Relaxed crystal structures

ErVO3 (Pnma), relaxed in r2SCAN+U:
{"group": "Pnma", "cell": {"a": 5.582, "b": 7.504, "c": 5.244}, "sites": [["Er", "4c", 0.0734, 0.25, 0.4752], ["V", "4a", 0, 0, 0], ["O", "4c", 0.4577, 0.25, 0.6206], ["O", "8d", 0.2, 0.5608, 0.6835]]}

Fe2V3O8 (Cm), relaxed in r2SCAN+U:
{"group": "Cm", "cell": {"a": 10.121, "b": 5.892, "c": 9.319, "beta": 90.78}, "sites": [["Fe", "2a", 0, 0, 0], ["Fe", "2a", 0.0001, 0, 0.6076], ["Fe", "2a", 0.3351, 0, 0.1073], ["Fe", "2a", 0.3389, 0, 0.5074], ["V", "2a", 0.5113, 0, 0.7958], ["V", "2a", 0.828, 0, 0.2794], ["V", "4b", 0.0926, 0.2597, 0.292], ["V", "4b", 0.2515, 0.2571, 0.7878], ["O", "2a", 0.0005, 0, 0.3984], ["O", "2a", 0.1517, 0, 0.1587], ["O", "2a", 0.1798, 0, 0.6658], ["O", "2a", 0.3377, 0, 0.9033], ["O", "2a", 0.5015, 0, 0.3795], ["O", "2a", 0.6587, 0, 0.1753], ["O", "2a", 0.6634, 0, 0.6806], ["O", "2a", 0.8319, 0, 0.8954], ["O", "4b", 0.0783, 0.2523, 0.891], ["O", "4b", 0.2439, 0.2488, 0.3887], ["O", "4b", 0.4134, 0.2282, 0.6619], ["O", "4b", 0.4251, 0.2751, 0.1594]]}

Fe3VO6 (Pna21), relaxed in r2SCAN+U:
{"group": "Pna2_1", "cell": {"a": 5.151, "b": 8.743, "c": 9.482}, "sites": [["Fe", "4a", 0.1912, 0.1553, 0.5807], ["Fe", "4a", 0.6786, 0.0321, 0.7961], ["Fe", "4a", 0.1869, 0.1493, -0.0003], ["V", "4a", 0.8141, 0.1593, 0.306], ["O", "4a", 0.9735, 0.3241, 0.4254], ["O", "4a", 0.516, 0.4871, 0.4276], ["O", "4a", 0.6562, 0.9979, 0.2014], ["O", "4a", 0.1596, 0.1639, 0.1975], ["O", "4a", 0.846, 0.1661, 0.6697], ["O", "4a", 0.5301, 0.1681, 0.9354]]}

Fe3VO6 (Pna21), relaxed in HSE06:
{"group": "Pna2_1", "cell": {"a": 5.107, "b": 8.76, "c": 9.467}, "sites": [["Fe", "4a", 0.1958, 0.1538, 0.5807], ["Fe", "4a", 0.681, 0.034, 0.7941], ["Fe", "4a", 0.1842, 0.1494, -0.0017], ["V", "4a", 0.8144, 0.1609, 0.3056], ["O", "4a", 0.9767, 0.3229, 0.4253], ["O", "4a", 0.5177, 0.488, 0.4271], ["O", "4a", 0.6535, 0.9979, 0.2009], ["O", "4a", 0.1559, 0.1627, 0.1956], ["O", "4a", 0.8487, 0.1672, 0.6686], ["O", "4a", 0.5286, 0.1687, 0.9341]]}

Fe3VO7 (R3m), relaxed in r2SCAN+U:
{"group": "R3m", "cell": {"a": 8.157, "c": 7.086}, "sites": [["Fe", "9b", 0.1258, -0.1258, 0], ["V", "3a", 0, 0, 0.5972], ["O", "3a", 0, 0, 0.85], ["O", "9b", -0.1125, 0.1125, 0.5228], ["O", "9b", -0.1303, 0.1303, 0.1109]]}

Fe3VO6 (P1), relaxed in r2SCAN+U:
{"group": "P1", "cell": {"a": 5.922, "b": 5.932, "c": 14.489, "alpha": 90.14, "beta": 90.93, "gamma": 119.76}, "sites": [["Fe", "1a", 0, 0, 0], ["Fe", "1a", 0.0014, 0.0105, 0.7469], ["Fe", "1a", 0.0148, 0.5162, 0.87], ["Fe", "1a", 0.1783, 0.3536, 0.5491], ["Fe", "1a", 0.3438, 0.6588, 0.0773], ["Fe", "1a", 0.3471, 0.7274, 0.7059], ["Fe", "1a", 0.3492, 0.1658, 0.209], ["Fe", "1a", 0.3519, 0.6644, 0.3386], ["Fe", "1a", 0.5163, 0.5268, 0.8655], ["Fe", "1a", 0.6847, 0.8486, 0.5433], ["Fe", "1a", 0.6906, 0.3563, 0.6696], ["Fe", "1a", 0.709, 0.3565, 0.4204], ["V", "1a", 0.0429, 0.0055, 0.3856], ["V", "1a", 0.6572, 0.311, 0.0328], ["V", "1a", 0.8453, 0.6661, 0.2083], ["V", "1a", 0.8492, 0.1715, 0.2075], ["O", "1a", 0.0071, 0.9939, 0.1329], ["O", "1a", 0.0121, 0.0321, 0.6185], ["O", "1a", 0.0304, 0.5081, 0.6295], ["O", "1a", 0.1542, 0.3108, 0.2899], ["O", "1a", 0.1587, 0.824, 0.7906], ["O", "1a", 0.1653, 0.834, 0.2948], ["O", "1a", 0.1821, 0.3585, 0.7965], ["O", "1a", 0.3279, 0.1828, 0.4459], ["O", "1a", 0.3325, 0.6446, 0.952], ["O", "1a", 0.3525, 0.6556, 0.4649], ["O", "1a", 0.3631, 0.1921, 0.9709], ["O", "1a", 0.5072, 0.5262, 0.6224], ["O", "1a", 0.5318, 0.0106, 0.6272], ["O", "1a", 0.5336, 0.4963, 0.1214], ["O", "1a", 0.5388, 0.0192, 0.1184], ["O", "1a", 0.6604, 0.8239, 0.7881], ["O", "1a", 0.6864, 0.3676, 0.7988], ["O", "1a", 0.6936, 0.3403, 0.2774], ["O", "1a", 0.7022, 0.8439, 0.2857], ["O", "1a", 0.8295, 0.6466, 0.9591], ["O", "1a", 0.8435, 0.7144, 0.4508], ["O", "1a", 0.8542, 0.2068, 0.9672], ["O", "1a", 0.8692, 0.157, 0.4579], ["O", "1a", 0.9885, 0.4961, 0.1253]]}

Fe3VO6 (C2/m), relaxed in r2SCAN+U:
{"group": "C2/m", "cell": {"a": 10.211, "b": 5.978, "c": 14.358, "beta": 90.56}, "sites": [["Fe", "4i", 0.3507, 0, 0.3411], ["Fe", "4f", 0.25, 0.25, 0.5], ["Fe", "4i", 0.1682, 0, 0.1634], ["V", "8j", 0.4216, 0.2544, 0.1618], ["Fe", "4i", -0.0009, 0, 0.3771], ["Fe", "4i", 0.6779, 0, 0.2917], ["Fe", "4i", 0.6664, 0, 0.0456], ["O", "4i", 0.0066, 0, 0.2432], ["O", "4i", 0.6805, 0, 0.4191], ["O", "4i", 0.3347, 0, 0.0869], ["O", "8j", 0.0847, 0.2484, 0.096], ["O", "4i", 0.8382, 0, 0.0983], ["O", "8j", 0.4065, 0.2508, 0.4149], ["O", "4i", 0.1788, 0, 0.4175], ["O", "8j", 0.2631, 0.2305, 0.2468], ["O", "4i", 0.4949, 0, 0.2471]]}
